Relaxed structures: CaTiAsI

In CaTiAsI, every I atom was replaced by Cl or Br. Each began in the structure of CaTiAsI, and the atoms and the lattice relaxed within its symmetry.

CaTiAsBr (Pmm2), held on the lattice of CaTiAsI, spin-polarized, relaxed in PBEsol:
{"group": "Pmm2", "cell": {"a": 4.375, "b": 4.919, "c": 5.676}, "sites": [["As", "1b", 0, 0.5, 0.5905], ["Br", "1c", 0.5, 0, 0.2222], ["Ca", "1d", 0.5, 0.5, 0.9241], ["Ti", "1a", 0, 0, 0.4994]]}
